Relaxed structures: amorphous Co75Hf14B11

A learned potential made each cell by melting and quenching, and DFT then relaxed it at 0 K.

A cell of the glass, with its volume free (11 B, 75 Co and 14 Hf atoms), relaxed in r2SCAN:
100
Lattice="10.5073 0 0 0 10.5073 0 0 0 10.5073" pbc="T T T"
B 1.402 0.962 0.017
Co 5.158 6.342 0.022
Co 10.164 2.497 0.324
Co 4.56 2.682 0.401
Co 2.082 2.846 0.448
Co 9.466 6.535 0.453
Hf 1.348 9.04 0.47
Co 7.049 7.799 0.64
Co 7.198 3.069 0.795
Co 1.032 4.905 0.781
Co 4.823 8.983 0.862
Co 3.234 0.433 1.012
Co 5.927 0.872 1.018
Co 7.251 5.508 1.008
Co 2.969 6.82 1.047
Co 9.874 0.012 1.118
B 5.575 4.467 1.467
Co 3.572 4.668 1.465
Co 7.55 9.741 1.592
Co 9.455 8.336 1.718
B 0.843 3.186 1.991
Co 1.009 1.107 2.083
Co 0.966 6.992 2.22
Hf 9.435 4.755 2.348
B 4.365 1.32 2.364
Hf 5.337 6.963 2.544
Hf 8.49 1.802 2.59
Co 2.851 2.603 2.637
Co 3.122 8.705 2.59
Co 5.742 2.683 2.691
Co 7.923 6.97 2.756
Co 1.573 4.798 3.137
Co 6.905 4.611 3.248
Co 0.618 9.261 3.182
Co 2.845 0.285 3.442
Hf 5.774 10.121 3.427
Co 8.813 9.932 3.472
Co 0.14 2.831 3.791
B 9.562 7.855 3.755
Hf 4.176 4.43 3.947
Co 2.994 6.866 3.968
Co 4.437 1.707 4.463
Co 0.857 0.693 4.551
Co 6.926 1.612 4.586
Co 7.544 8.224 4.592
B 0.026 4.661 4.653
Co 8.843 6.054 4.735
Co 0.664 7.011 4.694
Co 2.242 2.913 4.859
Co 8.54 3.709 4.916
Co 4.689 8.485 5.039
Co 9.232 1.148 5.094
Co 2.084 9.028 5.07
B 3.767 10.305 5.147
Co 6.113 3.53 5.393
Co 9.971 9.166 5.399
Co 1.891 5.158 5.461
Hf 6.131 6.273 5.508
Co 7.572 10.194 5.721
B 4.153 2.872 6.152
Co 2.759 1.236 6.329
Co 3.184 7.072 6.38
Co 4.022 4.913 6.528
Co 10.273 5.432 6.516
Hf 10.484 2.774 6.57
Hf 5.397 0.664 6.739
Co 8.879 7.388 6.734
Co 7.766 2.021 6.834
Co 0.878 0.22 6.926
Co 6.874 8.43 6.988
Co 3.412 9.436 7.018
B 4.898 8.044 7.067
Co 2.311 3.545 7.193
Co 9.18 10.432 7.322
Hf 7.996 4.588 7.48
Hf 0.872 8.29 7.487
Co 5.564 3.649 7.605
Co 1.778 5.838 7.757
Co 5.47 6.211 8.031
Co 3.934 2.133 8.255
Co 7.181 0.002 8.414
Co 9.805 6.276 8.616
Co 1.439 2.057 8.686
Co 8.894 2.263 8.816
Co 2.377 10.375 8.897
Co 0.421 4.178 9.001
Hf 3.515 7.878 9.118
Co 5.969 8.405 9.056
Co 10.375 0.349 9.245
Co 6.322 2.039 9.196
Co 7.477 6.441 9.284
Hf 3.34 4.597 9.41
Co 4.756 0.115 9.461
Hf 8.791 8.739 9.472
Co 6.162 4.41 9.646
B 3.102 1.493 9.877
Co 1.144 6.682 9.895
Co 8.817 4.371 10.055
B 6.546 9.833 10.307
Co 8.081 0.89 10.456

A cell of the glass, with its volume free (11 B, 75 Co and 14 Hf atoms), relaxed in r2SCAN:
100
Lattice="10.5054 0 0 0 10.5054 0 0 0 10.5054" pbc="T T T"
Co 1.281 10.261 0.048
Co 0.605 3.994 0.093
Co 7.392 5.485 0.059
Co 7.446 3.225 0.203
Co 4.732 4.651 0.358
Co 8.171 0.915 0.534
Co 1.751 7.986 0.515
Co 3.905 9.083 0.844
Hf 9.46 9.176 1.15
Hf 2.337 5.548 1.339
Hf 10.426 1.756 1.429
Co 5.543 2.541 1.54
Hf 5.477 6.987 1.502
Co 6.716 9.372 1.507
B 6.74 0.84 1.902
Co 2.455 0.149 1.954
Co 4.727 0.383 2.021
Co 8.199 7.038 1.995
Hf 3.139 2.68 2.1
Hf 9.195 4.623 2.079
Co 6.564 4.667 2.163
B 4.544 4.672 2.409
Co 7.693 2.493 2.536
Co 0.183 6.792 2.615
Co 1.047 3.81 2.813
Co 0.489 10.178 2.938
Co 8.559 0.305 3.025
Hf 2.236 8.28 3.058
Co 4.72 8.811 3.472
B 7.125 5.848 3.607
Co 1.445 1.565 3.824
Co 9.657 2.575 3.828
B 1.625 5.977 3.831
Co 6.205 0.719 3.856
Co 5.072 6.129 3.874
Co 3.139 4.663 3.98
Hf 7.1 8.366 4.003
Co 3.584 0.405 4.124
Co 9.765 8.795 4.197
Co 8.933 6.482 4.299
Hf 5.648 3.443 4.371
Co 8.099 4.202 4.454
Co 0.08 4.885 4.548
B 7.86 1.805 4.564
Co 10.115 0.665 5.04
Co 3.043 6.997 5.062
Co 3.089 2.587 5.168
Co 1.523 9.687 5.182
Co 0.527 7.178 5.305
B 3.558 9.085 5.31
B 4.831 1.314 5.38
Co 8.06 10.272 5.369
Co 0.644 2.957 5.647
Co 6.954 6.048 5.671
Co 5.131 7.605 5.707
Co 5.479 9.939 5.72
B 1.517 1.058 5.983
Co 4.597 5.117 6.093
Co 6.651 1.591 6.211
Co 8.78 2.752 6.241
Co 8.633 7.764 6.272
Co 9.292 5.116 6.461
Co 3.336 0.272 6.649
Hf 2.036 5.135 6.555
Co 10.173 9.392 6.776
Co 2.003 8.227 6.972
B 4.299 9.031 7.164
Hf 4.406 2.705 7.286
B 5.751 6.223 7.29
Co 10.144 1.399 7.394
Co 1.999 2.29 7.492
Co 6.454 8.263 7.481
Co 7.785 10.174 7.544
Hf 6.964 4.061 7.631
Co 10.424 6.743 7.654
Co 3.913 7.075 7.656
Co 1.403 10.48 7.986
Co 5.418 0.159 8.057
Co 0.324 3.861 8.078
Co 7.88 6.455 8.156
Co 4.289 4.97 8.57
Co 7.34 1.573 8.665
Co 8.914 8.49 8.689
Co 3.168 9.102 8.915
Co 0.727 8.484 8.984
Co 9.023 4.715 9.127
Co 1.802 5.979 9.111
Co 9.68 0.088 9.285
Co 5.808 6.527 9.311
Co 2.642 3.666 9.437
Co 0.999 1.871 9.512
Co 9.279 2.525 9.484
Co 5.363 2.79 9.633
Co 5.49 8.887 9.662
Hf 3.455 0.991 9.764
B 7.597 9.856 9.857
Co 3.673 7.002 10.043
Co 7.522 7.816 10.295
Co 5.927 0.586 10.435
Hf 10.065 6.548 10.393

A cell of the glass, with its volume free (11 B, 75 Co and 14 Hf atoms), relaxed in r2SCAN:
100
Lattice="10.5039 0 0 0 10.5039 0 0 0 10.5039" pbc="T T T"
Co 9.741 1.509 0.149
Hf 6.767 4.267 0.247
Co 9.57 8.304 0.509
B 8.956 10.257 0.541
Co 5.818 10.379 0.528
Co 4.041 4.096 0.712
Co 0.707 6.383 0.652
Co 2.999 8.402 0.701
Co 1.18 10.288 0.692
Co 5.051 6.146 0.849
Co 1.759 4.354 0.927
Co 9.704 4.41 1.045
Co 2.82 1.985 1.132
Co 3.64 10.399 1.641
Co 5.271 8.286 1.695
Co 7.61 9.308 1.735
Co 5.201 2.125 1.769
Hf 7.884 1.664 1.882
Co 2.959 6.339 1.953
Hf 7.479 6.612 1.972
Hf 0.485 2.39 2.305
Co 9.812 10.412 2.326
Co 9.849 6.379 2.527
Hf 1.106 8.284 2.528
Co 6.052 4.251 2.834
Co 1.785 0.277 2.962
Co 8.473 4.176 3.057
Co 1.005 5.033 3.111
Hf 3.407 3.98 3.185
Hf 5.664 10.315 3.28
Co 4.985 6.47 3.379
Co 9.072 8.361 3.415
Co 3.579 8.743 3.366
Co 3.65 1.53 3.612
Co 6.493 2.237 3.956
Co 6.814 7.951 3.978
Co 9.114 2.088 4.165
B 6.694 5.683 4.165
Co 2.808 6.677 4.284
Co 7.966 10.407 4.266
Co 8.701 6.101 4.583
B 2.413 0.388 4.781
Co 1.234 2.139 4.752
Co 0.437 7.097 4.825
Hf 10.484 10.15 4.886
Co 10.025 4.134 4.984
Co 7.39 4.111 5.332
Co 1.766 4.976 5.326
Co 4.561 7.92 5.42
Co 2.272 8.874 5.399
Co 4.224 10.38 5.443
B 6.34 0.595 5.49
Co 3.075 3.006 5.686
Co 5.204 2.205 5.827
Hf 4.754 5.022 5.787
Co 6.445 9.184 5.848
Co 8.735 8.039 5.852
Co 7.77 1.811 6.042
Co 6.724 6.666 6.066
Co 10.047 1.732 6.402
B 8.371 5.517 6.542
Co 2.453 6.97 6.756
Co 0.995 3.563 6.926
Co 10.391 5.914 6.85
Co 0.377 8.425 6.902
Co 8.51 10.059 6.942
Hf 1.973 0.795 7.044
B 4.342 0.816 7.197
Co 9.136 3.834 7.297
Co 4.274 9.219 7.514
Co 6.232 0.49 7.636
Co 2.829 4.772 7.564
Co 4.688 6.822 7.663
Co 3.969 2.672 7.827
Hf 6.61 3.211 7.839
Co 6.55 8.311 7.924
Co 8.59 1.437 8.305
Co 7.245 5.769 8.3
Co 8.81 7.84 8.285
Co 0.261 2.252 8.588
Co 2.251 8.758 8.648
Co 4.799 4.672 8.917
Co 0.408 7.145 8.89
Hf 10.374 10.027 8.951
Co 0.513 4.763 9.105
B 5.777 9.784 9.111
Co 2.428 3.13 9.434
B 5.635 6.423 9.438
Co 8.872 3.544 9.538
Co 7.809 9.82 9.468
Hf 3.525 0.316 9.577
Hf 2.868 6.261 9.661
Co 4.756 8.243 9.747
Co 7.066 1.649 10.008
Co 4.934 2.401 9.964
Co 9.014 6.076 9.969
B 1.28 1.531 10.222
Co 7.07 7.615 10.223
B 0.463 3.164 10.397
B 1.135 8.306 10.418

A cell of the glass, with its volume free (11 B, 75 Co and 14 Hf atoms), relaxed in r2SCAN:
100
Lattice="10.5141 0 0 0 10.5141 0 0 0 10.5141" pbc="T T T"
Co 5.408 0.759 0.145
Co 5.668 3.338 0.271
Co 3.215 4.429 0.276
Co 2.853 10.369 0.253
Co 7.731 1.678 0.378
Co 8.104 5.863 0.461
B 6.322 7.341 0.474
Co 1.191 8.4 0.547
Co 9.605 0.094 0.6
B 1.089 0.703 0.563
B 1.205 4.708 0.595
Co 3.646 2.064 0.741
Co 1.496 2.782 0.677
B 3.231 8.469 0.699
Co 9.569 3.731 1.281
Co 5.497 5.601 1.317
Co 10.48 6.142 1.261
Hf 8.914 8.261 1.266
Co 7.3 3.828 1.809
Hf 2.496 6.405 1.933
Co 4.735 7.843 1.857
Co 0.021 1.705 2.066
Co 6.889 10.13 2.098
Co 5.913 1.786 2.283
Hf 4.138 10.387 2.43
Co 8.341 1.665 2.481
Co 6.892 7.296 2.484
Co 1.317 10.058 2.49
Co 2.317 1.788 2.712
Hf 4.255 3.825 2.697
Co 1.135 4.001 2.712
Co 8.588 5.693 2.794
Co 0.529 7.893 3.021
Co 9.452 10.053 3.083
B 7.63 8.94 3.491
Co 9.247 3.506 3.649
Co 6.433 5.105 3.569
Co 4.585 6.543 3.791
Co 0.029 5.67 3.883
Co 5.522 8.808 3.854
B 5.9 0.396 4.14
Co 6.811 2.954 4.118
Co 8.974 7.693 4.196
Co 4.461 1.898 4.415
Hf 2.756 8.476 4.385
Co 7.944 0.694 4.455
Co 2.38 5.654 4.519
Hf 0.28 1.535 4.616
Co 2.538 3.26 4.6
Co 2.564 0.513 4.694
Co 6.805 6.988 4.879
Co 0.304 9.464 4.993
Co 7.04 9.435 5.447
Co 0.462 3.962 5.522
Co 0.55 7.239 5.47
Hf 8.209 4.776 5.744
Hf 4.834 4.767 5.761
Co 4.583 10.279 5.763
Co 8.753 2.264 6.018
Co 4.98 7.889 6.004
Hf 6.193 1.804 6.335
B 2.401 4.604 6.287
Co 9.034 10.372 6.421
Hf 2.909 2.242 6.835
Hf 8.683 7.756 6.839
Hf 2.837 7.03 7.045
Co 2.343 10.187 6.957
Co 6.497 6.413 7.162
Co 0.549 8.798 7.288
B 4.058 9.122 7.42
Co 0.286 1.053 7.489
Hf 0.377 5.672 7.49
B 7.766 3.203 7.717
Co 9.797 3.347 7.834
Hf 6.453 9.693 7.892
Co 5.95 4.061 8.025
Co 3.331 4.869 8.148
Co 8.354 5.455 8.309
Co 8.516 1.265 8.354
Co 5.043 7.547 8.407
Co 4.163 0.33 8.572
Co 9.168 9.542 8.836
Co 6.391 1.825 8.883
Co 4.194 2.696 9.005
Co 1.488 3.687 8.965
B 1.085 7.905 8.96
Co 2.907 8.674 9.116
Co 2.06 1.484 9.223
Co 7.467 7.767 9.35
Co 0.83 10.042 9.343
Co 9.841 7.197 9.474
B 4.694 4.72 9.594
Co 6.306 5.755 9.555
Co 7.959 3.631 9.738
Co 10.087 4.765 9.833
Co 1.718 6.221 9.79
Co 10.195 2.097 9.892
Co 4.029 6.699 10.222
Co 7.414 10.011 10.273
Co 5.154 8.993 10.352
